Relaxed structures from a DFT study of these cases:
- Mo(CO)6 adsorbed on a full inhibitor layer of butyl(dimethylamino)dimethylsilane (bound by SiMe2(nBu)(NMe2) + H* → SiC6H15* + C2H7N; 2.1 per nm²) on amorphous SiO2 with 4.1 OH per nm²
- the reaction Mo(CO)6 → Mo(CO)5* + CO at a full inhibitor layer of butyl(dimethylamino)dimethylsilane (bound by SiMe2(nBu)(NMe2) + H* → SiC6H15* + C2H7N; 2.1 per nm²) on amorphous SiO2 with 4.1 OH per nm²
- Mo(CO)6 adsorbed on a full inhibitor layer of butyl(dimethylamino)dimethylsilane (bound by SiMe2(nBu)(NMe2) + H* → SiC6H15* + C2H7N; 2.1 per nm²), less one molecule per cell, on amorphous SiO2 with 4.1 OH per nm²
- the reaction Mo(CO)6 → Mo(CO)5* + CO at a full inhibitor layer of butyl(dimethylamino)dimethylsilane (bound by SiMe2(nBu)(NMe2) + H* → SiC6H15* + C2H7N; 2.1 per nm²), less one molecule per cell, on amorphous SiO2 with 4.1 OH per nm²

They can include metastable forms and reference structures, such as a clean host or a free molecule. Learned potentials proposed many of the starting structures, and made any amorphous part.

A slab (C23H54MoO65Si32), relaxed in r2SCAN+rVV10 with the first 34 atoms held:
175
Lattice="12.0481 0 0 -0.1842 12.0409 0 0 0 32.5" pbc="T T F"
H 6.495 8.504 6
H 1.397 2.37 6.221
H 5.891 4.253 6.189
H 11.44 11.547 6.236
O 0.269 11.591 6.618
O 0.771 2.226 6.933
O 8.161 3.645 7.092
H 10.633 4.226 7.212
Si 6.606 3.958 7.436
Si 6.571 8.685 7.449
Si 0.771 0.764 7.654
O 7.192 10.182 7.744
H 2.94 4.14 7.884
Si 9.444 3.98 8.027
O 5.941 2.668 8.148
O 7.549 7.546 8.092
O 5.076 8.57 8.086
O 2.237 0.405 8.21
O 6.488 5.182 8.481
O 9.145 0.083 8.704
O 11.695 0.874 8.784
O 9.067 5.368 8.81
O 3.884 10.753 8.875
O 9.703 2.679 8.951
Si 7.654 6.183 8.968
Si 7.948 10.878 9.001
Si 3.326 0.06 9.347
Si 10.2 1.178 9.301
Si 4.285 9.267 9.312
O 8.806 9.659 9.647
O 2.968 8.441 9.835
O 6.863 11.426 10.101
O 5.329 9.28 10.562
O 2.308 11.819 10.685
Si 3.022 4.291 9.323
O 3.059 5.889 9.43
O 4.475 1.157 9.656
Si 5.363 2.508 9.663
O 4.38 3.733 9.997
O 1.797 3.6 10.129
O 7.306 6.448 10.524
Si 2.862 7.011 10.54
O 6.534 2.603 10.791
O 10.325 1.09 10.907
O 1.393 6.774 11.183
Si 9.164 9.462 11.229
O 11.716 3.259 11.52
O 10.627 10.028 11.538
Si 1.282 3.312 11.64
O 4.126 7.026 11.568
Si 7.078 11.498 11.701
O 9.027 3.17 11.77
O 8.974 7.953 11.761
Si 10.441 2.358 11.924
Si 4.957 8.394 11.912
Si 7.595 2.437 12.003
Si 7.635 7.052 11.981
Si 1.987 0.288 12.133
O 7.939 0.857 12.092
O 8.12 10.338 12.109
O 1.951 1.927 12.197
O 0.289 11.841 12.345
O 6.387 7.955 12.527
O 1.656 4.592 12.594
Si 1.135 6.139 12.652
O 5.806 11.33 12.68
O 3.971 9.255 12.85
Si 11.369 10.657 12.831
O 7.886 5.902 13.076
O 11.659 6.176 13.203
O 2.712 11.601 13.265
O 10.724 1.866 13.428
H 4.993 4.253 13.356
O 0.197 9.418 13.388
O 7.052 2.808 13.486
O 1.894 7.218 13.618
H 3.887 5.566 13.749
O 10.31 11.316 13.893
Si 3.356 10.271 13.953
H 7.856 10.202 14.131
C 4.469 4.748 14.174
H 3.032 3.13 14.263
Si 1.123 8.481 14.327
Si 5.935 11.302 14.329
Si 10.278 0.782 14.541
Si 8.489 5.711 14.569
O 9.09 4.198 14.699
Si 7.317 1.928 14.839
H 5.225 5.196 14.822
Si 11.254 6.493 14.765
O 9.676 6.813 14.773
O 7.187 10.397 14.798
O 6.198 0.768 14.874
O 8.74 1.156 14.913
C 3.583 3.78 14.948
O 2.289 9.454 14.872
O 4.562 10.709 14.918
H 9.973 4.152 15.095
H 2.064 5.239 15.218
O 0.079 7.749 15.339
H 5.468 8.146 15.355
H 4.212 3.118 15.552
O 11.532 5.183 15.647
O 7.394 5.894 15.73
C 2.588 4.508 15.845
O 11.185 0.927 15.855
H 1.199 2.83 15.885
H 0.53 10.704 16
O 6.937 2.783 16.192
H 7.197 3.716 16.225
H 8.474 8.901 16.283
O 3.181 0.661 16.377
H 4.555 7.028 16.375
C 5.364 7.763 16.373
C 1.565 3.611 16.564
H 3.131 5.106 16.584
H 11.205 9.782 16.592
C 4.071 1.134 16.923
Si 6.969 7.008 16.92
C -0.075 10.503 16.892
H 5.072 8.6 17.009
Si 0.116 4.651 17.105
C 8.332 8.253 17.147
Si 11.362 0.097 17.306
H 8.847 11.37 17.307
H 10.305 3.001 17.372
H 2.031 3.094 17.403
H 9.279 7.753 17.367
H 1.327 9.011 17.591
H 1.512 6.629 17.651
C 10.661 3.885 17.907
H 9.864 4.637 17.873
C 6.146 11.982 17.938
H 8.085 8.892 17.999
C 0.825 9.905 17.977
O 6.348 10.854 17.989
C 9.462 11.956 17.994
H 9.164 0.887 18.127
H 1.459 1.041 18.081
Mo 5.611 1.848 18.063
C 0.693 6.088 18.128
H 1.626 10.612 18.219
H 6.407 5.046 18.303
H 11.936 6.799 18.322
C 0.44 1.017 18.463
C 4.529 3.514 18.511
C 6.799 6.049 18.51
H 0.125 2.035 18.67
O 3.819 4.322 18.917
H 7.799 5.893 18.936
H 10.798 3.617 18.955
H 11.36 8.794 19.028
H 9.456 11.443 18.959
H 1.057 5.723 19.093
H 4.873 6.772 19.161
C 7.14 2.454 19.295
C 0.09 9.531 19.259
H 0.466 0.483 19.417
C 5.902 6.748 19.538
C 4.669 1.135 19.601
H 6.201 7.798 19.651
H 11.606 10.403 19.655
O 7.961 2.759 20.031
H 1.588 8.129 19.956
C 1.033 8.993 20.327
O 4.102 0.705 20.51
H 1.763 9.754 20.614
H 5.699 5.016 20.794
C 5.914 6.083 20.91
H 0.497 8.688 21.227
H 6.925 6.145 21.328
H 3.893 6.602 21.484
C 4.91 6.711 21.867
H 5.102 7.779 21.993
H 4.947 6.246 22.853

A slab (C18H40MoO66Si31), relaxed in r2SCAN+rVV10 with the first 34 atoms held:
156
Lattice="12.0481 0 0 -0.1842 12.0409 0 0 0 30" pbc="T T F"
H 6.495 8.504 6
H 1.397 2.37 6.221
H 5.891 4.253 6.189
H 11.44 11.547 6.236
O 0.269 11.591 6.618
O 0.771 2.226 6.933
O 8.161 3.645 7.092
H 10.633 4.226 7.212
Si 6.606 3.958 7.436
Si 6.571 8.685 7.449
Si 0.771 0.764 7.654
O 7.192 10.182 7.744
H 2.94 4.14 7.884
Si 9.444 3.98 8.027
O 5.941 2.668 8.148
O 7.549 7.546 8.092
O 5.076 8.57 8.086
O 2.237 0.405 8.21
O 6.488 5.182 8.481
O 9.145 0.083 8.704
O 11.695 0.874 8.784
O 9.067 5.368 8.81
O 3.884 10.753 8.875
O 9.703 2.679 8.951
Si 7.654 6.183 8.968
Si 7.948 10.878 9.001
Si 3.326 0.06 9.346
Si 10.2 1.178 9.301
Si 4.285 9.267 9.312
O 8.806 9.659 9.647
O 2.968 8.441 9.835
O 6.863 11.426 10.101
O 5.329 9.28 10.562
O 2.308 11.819 10.685
Si 3.022 4.304 9.332
O 3.018 5.897 9.481
O 4.472 1.164 9.661
Si 5.366 2.512 9.665
O 4.39 3.747 9.991
O 1.81 3.605 10.149
O 7.327 6.449 10.529
Si 2.845 7.029 10.591
O 6.551 2.614 10.784
O 10.343 1.087 10.899
Si 9.195 9.475 11.215
O 1.403 6.802 11.302
O 11.736 3.278 11.528
O 10.672 10.028 11.471
O 4.127 7.044 11.6
Si 1.306 3.328 11.666
O 9.018 7.964 11.738
Si 7.101 11.484 11.708
O 9.057 3.169 11.829
Si 10.483 2.343 11.908
Si 4.967 8.411 11.924
O 7.981 0.85 12.036
Si 7.603 2.413 12
Si 7.669 7.088 11.971
Si 2.005 0.302 12.133
O 8.159 10.342 12.106
O 1.968 1.936 12.205
O 0.308 11.852 12.33
O 6.413 7.983 12.504
O 1.69 4.587 12.643
O 5.864 11.344 12.736
Si 1.156 6.131 12.769
Si 11.423 10.624 12.771
O 3.986 9.282 12.862
O 7.959 5.982 13.094
O 0.283 9.39 13.278
O 2.737 11.629 13.262
O 10.759 1.836 13.399
O 11.693 6.135 13.371
O 7.081 2.757 13.489
H 9.329 3.885 13.631
O 1.919 7.193 13.752
O 10.343 11.252 13.828
Si 3.364 10.299 13.963
H 3.657 2.717 14.168
Si 1.134 8.513 14.345
H 7.942 10.245 14.376
Si 5.958 11.3 14.394
Si 10.316 0.706 14.47
O 9.289 4.237 14.529
Si 8.564 5.69 14.572
O 8.787 1.06 14.85
Si 7.383 1.903 14.873
H 4.572 6.53 14.856
Si 11.296 6.527 14.931
H 5.553 8.01 14.884
O 2.274 9.519 14.885
O 7.13 10.303 14.891
O 4.553 10.741 14.945
O 6.261 0.75 14.966
O 9.698 6.793 14.963
C 3.501 2.527 15.232
H 1.355 2.754 15.206
H 3.483 1.445 15.379
O 0.03 7.909 15.362
H 2.221 4.241 15.505
C 5.063 7.26 15.507
C 2.219 3.17 15.741
O 7.423 5.636 15.699
O 11.298 0.738 15.756
H 4.374 2.904 15.769
O 11.781 5.372 15.926
H 7.383 3.776 16.082
H 4.29 7.772 16.086
H 11.448 1.592 16.171
O 7.196 2.829 16.165
O 9.875 9.903 16.402
Si 6.315 6.486 16.634
H 7.6 8.562 16.895
H 2.5 6.175 17.027
H 5.126 4.428 17.112
C 2.042 2.972 17.243
H 11.919 2.877 17.412
C 9.623 10.453 17.368
H 2.164 1.907 17.474
Si 0.248 5.256 17.505
C 7.245 7.786 17.576
H 1.443 7.423 17.7
C 0.705 3.469 17.806
H 2.863 3.482 17.761
C 5.538 5.218 17.751
C 1.719 6.369 17.768
O 9.57 2.271 17.969
H 8.101 7.36 18.103
H 4.673 5.679 18.243
H 10.566 6.8 18.334
H 6.594 8.26 18.315
C 9.488 1.204 18.37
H 7.409 4.285 18.351
H 9.996 5.129 18.407
O 6.095 11.322 18.361
C 10.862 5.775 18.574
H 5.617 2.629 18.697
C 7.193 11.323 18.67
C 6.459 4.593 18.803
H 2.153 6.198 18.757
H 0.675 3.299 18.889
Mo 9.195 11.358 19.163
C 5.831 3.374 19.471
C 11.213 11.453 19.514
H 6.714 5.341 19.563
H 11.104 5.743 19.639
O 0.293 11.522 19.678
H 4.864 3.658 19.903
C 9.093 9.5 20.034
H 7.693 2.493 20.125
C 6.721 2.766 20.544
O 9.05 8.479 20.544
C 9.001 0.109 21.02
H 6.279 1.866 20.977
H 6.905 3.472 21.357
O 8.816 0.518 22.07

A slab (C18H40MoO66Si31), relaxed in r2SCAN+rVV10 with the first 34 atoms held:
156
Lattice="12.0481 0 0 -0.1842 12.0409 0 0 0 30" pbc="T T F"
H 6.495 8.504 6
H 1.397 2.37 6.221
H 5.891 4.253 6.189
H 11.44 11.547 6.236
O 0.269 11.591 6.618
O 0.771 2.226 6.933
O 8.161 3.645 7.092
H 10.633 4.226 7.212
Si 6.606 3.958 7.436
Si 6.571 8.685 7.449
Si 0.771 0.764 7.654
O 7.192 10.182 7.744
H 2.94 4.14 7.884
Si 9.444 3.98 8.027
O 5.941 2.668 8.148
O 7.549 7.546 8.092
O 5.076 8.57 8.086
O 2.237 0.405 8.21
O 6.488 5.182 8.481
O 9.145 0.083 8.704
O 11.695 0.874 8.784
O 9.067 5.368 8.81
O 3.884 10.753 8.875
O 9.703 2.679 8.951
Si 7.654 6.183 8.968
Si 7.948 10.878 9.001
Si 3.326 0.06 9.346
Si 10.2 1.178 9.301
Si 4.285 9.267 9.312
O 8.806 9.659 9.647
O 2.968 8.441 9.835
O 6.863 11.426 10.101
O 5.329 9.28 10.562
O 2.308 11.819 10.685
Si 3.022 4.304 9.332
O 3.017 5.897 9.481
O 4.472 1.164 9.661
Si 5.366 2.512 9.665
O 4.39 3.747 9.991
O 1.81 3.604 10.149
O 7.327 6.449 10.529
Si 2.845 7.029 10.591
O 6.551 2.614 10.784
O 10.343 1.087 10.899
Si 9.195 9.475 11.215
O 1.403 6.802 11.301
O 11.736 3.278 11.528
O 10.672 10.029 11.472
O 4.127 7.044 11.6
Si 1.307 3.328 11.665
O 9.018 7.965 11.737
Si 7.101 11.484 11.708
O 9.057 3.17 11.828
Si 10.483 2.344 11.907
Si 4.967 8.411 11.923
O 7.981 0.85 12.036
Si 7.603 2.413 12
Si 7.67 7.088 11.971
Si 2.005 0.301 12.133
O 8.159 10.342 12.106
O 1.968 1.936 12.205
O 0.308 11.851 12.331
O 6.413 7.982 12.504
O 1.691 4.588 12.643
O 5.864 11.344 12.736
Si 1.157 6.131 12.768
Si 11.423 10.625 12.773
O 3.986 9.282 12.862
O 7.96 5.982 13.093
O 0.281 9.389 13.279
O 2.738 11.629 13.262
O 10.76 1.836 13.399
O 11.694 6.134 13.372
O 7.081 2.757 13.489
H 9.327 3.884 13.629
O 1.92 7.193 13.751
O 10.343 11.253 13.83
Si 3.365 10.299 13.963
H 3.654 2.706 14.166
Si 1.134 8.513 14.345
H 7.948 10.254 14.385
Si 5.959 11.3 14.395
Si 10.317 0.708 14.47
O 9.29 4.236 14.527
Si 8.566 5.69 14.571
O 8.787 1.06 14.85
Si 7.383 1.904 14.873
H 4.571 6.512 14.86
Si 11.298 6.526 14.932
H 5.54 7.998 14.878
O 2.274 9.519 14.885
O 7.13 10.302 14.892
O 4.554 10.74 14.945
O 6.261 0.75 14.966
O 9.7 6.792 14.964
C 3.503 2.525 15.232
H 1.354 2.728 15.21
H 3.499 1.444 15.39
O 0.032 7.907 15.363
H 2.205 4.226 15.495
C 5.057 7.248 15.506
C 2.216 3.158 15.739
O 7.425 5.636 15.698
O 11.297 0.742 15.757
H 4.373 2.918 15.764
O 11.782 5.37 15.927
H 7.384 3.776 16.082
H 4.282 7.757 16.084
H 11.452 1.599 16.166
O 7.196 2.829 16.165
O 9.884 9.907 16.405
Si 6.319 6.488 16.632
H 7.594 8.573 16.872
H 2.52 6.146 17.013
H 5.151 4.421 17.138
C 2.046 2.969 17.244
H 11.922 2.876 17.423
C 9.627 10.465 17.367
H 2.169 1.906 17.482
Si 0.26 5.257 17.503
C 7.248 7.799 17.56
H 1.476 7.416 17.665
C 0.711 3.47 17.81
H 2.869 3.484 17.754
C 5.559 5.224 17.765
C 1.742 6.36 17.75
O 9.562 2.29 17.967
H 8.111 7.381 18.083
H 4.693 5.68 18.26
H 10.587 6.813 18.334
H 6.6 8.274 18.3
C 9.48 1.222 18.367
H 7.446 4.319 18.357
H 10.018 5.142 18.436
O 6.09 11.332 18.352
C 10.887 5.79 18.582
H 5.694 2.639 18.747
H 2.173 6.2 18.742
C 7.188 11.335 18.663
C 6.496 4.621 18.815
H 0.686 3.304 18.894
Mo 9.19 11.374 19.157
C 5.891 3.404 19.506
C 11.205 11.49 19.511
H 6.751 5.382 19.563
H 11.144 5.772 19.644
O 0.284 11.577 19.675
H 4.917 3.678 19.93
C 9.101 9.515 20.024
H 7.771 2.583 20.189
O 9.063 8.492 20.531
C 6.789 2.838 20.595
C 8.995 0.11 21.019
H 6.367 1.936 21.042
H 6.949 3.564 21.396
O 8.811 0.502 22.076

A slab (C18H40MoO66Si31), relaxed in r2SCAN+rVV10 with the first 34 atoms held:
156
Lattice="12.0481 0 0 -0.1842 12.0409 0 0 0 30" pbc="T T F"
H 6.495 8.504 6
H 1.397 2.37 6.221
H 5.891 4.253 6.189
H 11.44 11.547 6.236
O 0.269 11.591 6.618
O 0.771 2.226 6.933
O 8.161 3.645 7.092
H 10.633 4.226 7.212
Si 6.606 3.958 7.436
Si 6.571 8.685 7.449
Si 0.771 0.764 7.654
O 7.192 10.182 7.744
H 2.94 4.14 7.884
Si 9.444 3.98 8.027
O 5.941 2.668 8.148
O 7.549 7.546 8.092
O 5.076 8.57 8.086
O 2.237 0.405 8.21
O 6.488 5.182 8.481
O 9.145 0.083 8.704
O 11.695 0.874 8.784
O 9.067 5.368 8.81
O 3.884 10.753 8.875
O 9.703 2.679 8.951
Si 7.654 6.183 8.968
Si 7.948 10.878 9.001
Si 3.326 0.06 9.346
Si 10.2 1.178 9.301
Si 4.285 9.267 9.312
O 8.806 9.659 9.647
O 2.968 8.441 9.835
O 6.863 11.426 10.101
O 5.329 9.28 10.562
O 2.308 11.819 10.685
Si 3.009 4.291 9.331
O 2.986 5.884 9.485
O 4.474 1.164 9.662
Si 5.363 2.517 9.663
O 4.382 3.747 9.991
O 1.8 3.562 10.131
O 7.334 6.448 10.53
Si 2.839 7.028 10.586
O 6.559 2.636 10.771
O 10.339 1.076 10.901
Si 9.191 9.488 11.222
O 1.394 6.823 11.298
O 10.66 10.052 11.504
O 11.743 3.242 11.56
O 4.131 7.032 11.583
Si 1.314 3.305 11.659
O 9.019 7.976 11.74
Si 7.086 11.493 11.707
Si 10.487 2.309 11.936
O 9.068 3.154 11.861
Si 4.973 8.396 11.917
O 7.962 0.86 12.022
Si 7.595 2.424 11.997
Si 7.679 7.086 11.971
Si 2.02 0.293 12.14
O 8.149 10.353 12.113
O 1.989 1.928 12.219
O 0.325 11.84 12.36
O 6.417 7.972 12.504
O 1.709 4.591 12.592
O 5.846 11.36 12.733
Si 1.17 6.125 12.755
Si 11.435 10.619 12.805
O 4.001 9.254 12.874
O 7.983 5.983 13.09
O 2.773 11.603 13.236
O 0.284 9.367 13.289
O 10.764 1.778 13.422
O 11.721 6.108 13.384
O 7.036 2.779 13.471
H 9.326 3.882 13.601
H 3.989 3.803 13.746
O 1.946 7.181 13.737
O 10.393 11.232 13.912
Si 3.378 10.281 13.961
Si 1.154 8.488 14.341
H 7.898 10.251 14.282
Si 5.94 11.326 14.393
Si 10.246 0.689 14.504
O 9.309 4.226 14.504
Si 8.594 5.683 14.565
O 8.694 1.033 14.753
H 4.17 2.404 14.812
C 3.97 3.477 14.789
Si 7.328 1.919 14.853
Si 11.326 6.495 14.946
H 5.515 7.961 14.908
O 2.282 9.506 14.886
O 7.144 10.361 14.871
O 6.184 0.784 14.965
H 1.839 3.228 14.951
H 4.596 6.451 15.045
O 9.732 6.779 14.963
O 4.553 10.728 14.956
H 4.797 3.973 15.304
H 2.39 4.848 15.319
O 0.073 7.87 15.372
C 2.637 3.787 15.453
C 5.099 7.238 15.613
O 7.457 5.633 15.696
O 1.949 0.45 15.775
O 11.036 0.802 15.913
O 11.783 5.332 15.94
H 7.37 3.795 16.061
O 7.25 2.837 16.161
H 4.352 7.762 16.212
H 10.663 1.431 16.538
H 7.868 8.609 16.646
Si 6.463 6.572 16.681
C 1.707 0.009 16.799
C 2.615 3.45 16.94
H 0.599 2.681 17.008
H 3.094 2.476 17.09
H 2.209 6.585 17.322
H 5.364 4.546 17.446
C 7.486 7.935 17.415
C 1.201 3.437 17.527
H 3.234 4.168 17.488
Si 0.265 5.053 17.491
O 10.818 9.446 17.529
C 11.709 10.054 17.9
C 5.847 5.379 17.97
C 1.377 6.452 18.02
H 8.336 7.543 17.978
H 0.833 7.397 18.072
H 6.877 8.533 18.098
H 10.15 4.121 18.228
O 3.514 9.161 18.167
H 7.785 4.471 18.298
C 2.657 9.897 18.327
H 10.207 5.862 18.505
H 1.236 3.129 18.58
C 10.794 4.94 18.558
H 5.055 5.859 18.56
Mo 1.148 11.262 18.659
C 11.887 0.584 18.943
C 6.933 4.818 18.893
H 1.804 6.252 19.007
O 11.024 1.328 19.062
H 6.054 2.877 19.091
C 2.681 0.541 19.466
H 7.324 5.614 19.538
H 11.04 4.761 19.608
C 6.447 3.657 19.752
O 3.408 1.298 19.917
H 8.376 2.708 20.023
H 5.606 3.99 20.37
C 0.828 10.447 20.516
C 7.548 3.081 20.632
H 7.185 2.254 21.243
H 7.952 3.842 21.305
O 0.663 9.985 21.547

A slab (C12H40O60Si31), relaxed in r2SCAN+rVV10 with the first 34 atoms held:
143
Lattice="12.0481 0 0 -0.1842 12.0409 0 0 0 30" pbc="T T F"
H 6.495 8.504 6
H 1.397 2.37 6.221
H 5.891 4.253 6.189
H 11.44 11.547 6.235
O 0.269 11.591 6.618
O 0.771 2.226 6.933
O 8.161 3.645 7.092
H 10.633 4.226 7.212
Si 6.606 3.958 7.436
Si 6.571 8.685 7.449
Si 0.771 0.764 7.654
O 7.192 10.182 7.744
H 2.94 4.14 7.884
Si 9.444 3.98 8.027
O 5.941 2.668 8.148
O 7.549 7.546 8.092
O 5.076 8.57 8.086
O 2.237 0.405 8.21
O 6.488 5.182 8.481
O 9.145 0.083 8.704
O 11.695 0.874 8.784
O 9.067 5.368 8.81
O 3.884 10.753 8.875
O 9.703 2.679 8.951
Si 7.654 6.183 8.968
Si 7.948 10.878 9.001
Si 3.326 0.06 9.346
Si 10.2 1.178 9.301
Si 4.285 9.267 9.312
O 8.806 9.659 9.647
O 2.968 8.441 9.835
O 6.863 11.426 10.101
O 5.329 9.28 10.562
O 2.308 11.819 10.685
Si 3.02 4.302 9.334
O 3.016 5.896 9.483
O 4.474 1.163 9.661
Si 5.368 2.513 9.666
O 4.39 3.746 9.991
O 1.808 3.605 10.155
O 7.323 6.452 10.527
Si 2.848 7.029 10.591
O 6.555 2.619 10.785
O 10.343 1.08 10.899
Si 9.193 9.476 11.216
O 1.409 6.803 11.308
O 11.74 3.263 11.547
O 10.671 10.026 11.473
O 4.129 7.044 11.6
Si 1.31 3.323 11.673
O 9.015 7.966 11.738
Si 7.097 11.488 11.706
O 9.067 3.159 11.844
Si 10.489 2.323 11.923
Si 4.969 8.411 11.924
O 7.98 0.851 12.034
Si 7.605 2.414 12.003
Si 7.667 7.089 11.968
Si 2.005 0.299 12.134
O 8.156 10.345 12.107
O 1.976 1.933 12.209
O 0.308 11.849 12.33
O 6.413 7.983 12.508
O 1.694 4.584 12.649
O 5.854 11.356 12.729
Si 1.164 6.129 12.773
Si 11.432 10.614 12.772
O 3.989 9.28 12.866
O 7.957 5.977 13.083
O 0.307 9.381 13.257
O 2.736 11.626 13.263
O 10.769 1.796 13.407
O 11.698 6.14 13.369
O 7.081 2.761 13.491
H 9.333 3.891 13.611
O 1.927 7.185 13.763
O 10.358 11.218 13.85
Si 3.368 10.3 13.965
H 3.601 2.562 14.274
Si 1.143 8.512 14.341
H 7.922 10.243 14.311
Si 5.956 11.311 14.388
Si 10.311 0.676 14.485
O 9.314 4.248 14.508
Si 8.573 5.692 14.557
O 8.778 1.044 14.828
Si 7.388 1.902 14.873
Si 11.294 6.541 14.922
O 9.696 6.809 14.944
H 5.574 8.051 14.94
O 2.28 9.517 14.889
O 7.134 10.312 14.861
O 4.554 10.748 14.945
O 6.253 0.76 14.967
H 4.598 6.57 14.982
H 1.28 2.568 15.241
C 3.433 2.436 15.345
O 0.025 7.924 15.354
H 2.075 4.1 15.513
H 3.474 1.367 15.564
C 5.115 7.311 15.597
O 7.437 5.635 15.69
O 11.263 0.693 15.788
C 2.107 3.039 15.786
H 4.272 2.901 15.87
O 11.766 5.392 15.93
H 7.366 3.791 16.053
O 7.249 2.836 16.167
H 4.368 7.831 16.202
H 11.299 1.494 16.316
Si 6.421 6.547 16.671
H 7.903 8.519 16.789
H 2.57 5.995 16.978
C 1.888 2.88 17.287
H 5.216 4.526 17.284
H 11.75 2.924 17.401
H 1.96 1.816 17.541
Si 0.253 5.269 17.498
C 7.449 7.841 17.516
H 1.612 7.338 17.615
C 1.811 6.269 17.715
H 2.72 3.367 17.812
C 0.569 3.455 17.819
C 5.706 5.314 17.871
H 8.245 7.39 18.112
H 6.83 8.446 18.184
H 7.614 4.357 18.267
H 4.905 5.796 18.445
H 10.706 6.945 18.358
H 10.026 5.318 18.473
C 10.94 5.905 18.598
H 2.238 6.099 18.707
H 5.83 2.74 18.843
C 6.726 4.681 18.823
H 0.505 3.288 18.9
H 7.078 5.433 19.539
C 6.176 3.477 19.576
H 11.22 5.865 19.653
H 8.075 2.503 19.929
H 5.293 3.784 20.15
C 7.206 2.843 20.499
H 6.799 1.98 21.028
H 7.559 3.557 21.246

A slab (C18H40MoO66Si31), relaxed in r2SCAN+rVV10 with the first 34 atoms held:
156
Lattice="12.0481 0 0 -0.1842 12.0409 0 0 0 30" pbc="T T F"
H 6.495 8.504 6
H 1.397 2.37 6.221
H 5.891 4.253 6.189
H 11.44 11.547 6.235
O 0.269 11.591 6.618
O 0.771 2.226 6.933
O 8.161 3.645 7.092
H 10.633 4.226 7.212
Si 6.606 3.958 7.436
Si 6.571 8.685 7.449
Si 0.771 0.764 7.654
O 7.192 10.182 7.744
H 2.94 4.14 7.884
Si 9.444 3.98 8.027
O 5.941 2.668 8.148
O 7.549 7.546 8.092
O 5.076 8.57 8.086
O 2.237 0.405 8.21
O 6.488 5.182 8.481
O 9.145 0.083 8.704
O 11.695 0.874 8.784
O 9.067 5.368 8.81
O 3.884 10.753 8.875
O 9.703 2.679 8.951
Si 7.654 6.183 8.968
Si 7.948 10.878 9.001
Si 3.326 0.06 9.346
Si 10.2 1.178 9.301
Si 4.285 9.267 9.312
O 8.806 9.659 9.647
O 2.968 8.441 9.835
O 6.863 11.426 10.101
O 5.329 9.28 10.562
O 2.308 11.819 10.685
Si 3.026 4.301 9.327
O 3.034 5.894 9.468
O 4.472 1.161 9.66
Si 5.364 2.51 9.661
O 4.39 3.743 9.994
O 1.808 3.593 10.128
O 7.329 6.443 10.532
Si 2.85 7.024 10.578
O 6.559 2.61 10.765
O 10.35 1.099 10.902
Si 9.178 9.475 11.223
O 1.397 6.79 11.262
O 11.733 3.299 11.516
O 10.646 10.041 11.51
Si 1.307 3.327 11.646
O 4.123 7.042 11.596
O 9.009 7.964 11.74
Si 7.088 11.49 11.709
O 9.049 3.171 11.839
Si 10.485 2.363 11.901
Si 4.964 8.408 11.924
O 7.984 0.851 12.028
Si 7.592 2.411 11.992
Si 7.665 7.08 11.978
Si 1.994 0.291 12.131
O 8.134 10.337 12.113
O 1.939 1.925 12.192
O 0.307 11.821 12.345
O 6.407 7.975 12.507
O 1.717 4.585 12.609
Si 1.171 6.124 12.733
O 5.843 11.371 12.729
Si 11.4 10.623 12.813
O 3.986 9.286 12.859
O 7.963 5.983 13.105
O 11.715 6.099 13.341
O 2.727 11.629 13.265
O 10.784 1.866 13.402
O 0.198 9.371 13.37
O 7.027 2.763 13.46
H 9.256 3.864 13.601
O 1.931 7.202 13.697
H 3.712 2.59 13.911
O 10.345 11.305 13.871
Si 3.35 10.292 13.962
H 7.875 10.188 14.336
Si 1.126 8.474 14.362
Si 5.928 11.326 14.39
Si 10.265 0.764 14.457
O 9.213 4.173 14.516
Si 8.555 5.661 14.586
H 3.85 4.181 14.662
O 8.736 1.094 14.798
Si 7.329 1.937 14.86
C 3.671 3.121 14.863
Si 11.34 6.421 14.921
H 4.604 6.617 14.898
O 2.259 9.504 14.872
O 7.103 10.342 14.888
O 4.529 10.755 14.943
O 6.214 0.778 14.963
H 1.517 3.31 14.978
O 9.749 6.687 14.975
H 5.589 8.092 14.991
O 0.092 7.78 15.395
H 4.49 2.752 15.484
C 2.345 2.918 15.582
C 5.09 7.319 15.579
H 2.168 1.843 15.72
O 7.421 5.658 15.718
O 11.183 0.917 15.819
O 11.824 5.198 15.833
H 11.643 1.757 15.944
O 9.587 9.248 15.87
H 7.32 3.815 16.07
O 7.174 2.86 16.153
H 4.313 7.812 16.171
C 9.978 10.123 16.498
Si 6.324 6.493 16.694
H 2.593 4.65 16.824
C 2.346 3.587 16.951
H 5.15 4.407 17.072
H 7.533 8.604 17.084
H 9.757 3.428 17.332
H 0.601 2.433 17.506
H 3.165 3.159 17.537
Si 11.83 4.803 17.454
C 4.085 0.357 17.579
C 1.021 3.428 17.709
H 9.409 5.109 17.733
C 5.529 5.182 17.748
C 7.24 7.754 17.701
Mo 10.548 11.623 17.73
C 8.763 0.136 17.808
O 1.448 10.406 17.834
C 0.418 10.901 17.752
O 7.644 0.35 17.914
C 10.106 4.286 17.914
H 1.303 6.647 18.12
O 4.501 11.596 18.094
H 4.64 5.612 18.226
H 11.666 7.147 18.24
H 8.135 7.347 18.176
H 7.399 4.271 18.368
C 0.303 6.312 18.409
H 6.59 8.132 18.496
H 5.642 2.565 18.593
H 1.199 3.41 18.791
C 6.431 4.537 18.805
H 10.035 4.027 18.973
C 11.152 0.998 19.156
C 10.173 10.401 19.203
C 5.833 3.272 19.408
H 0.315 6.108 19.483
H 6.649 5.261 19.599
H 4.859 3.505 19.856
O 11.318 1.707 20.04
H 7.718 2.39 20
O 9.95 9.655 20.054
C 6.747 2.629 20.441
H 6.325 1.701 20.832
H 6.922 3.3 21.286
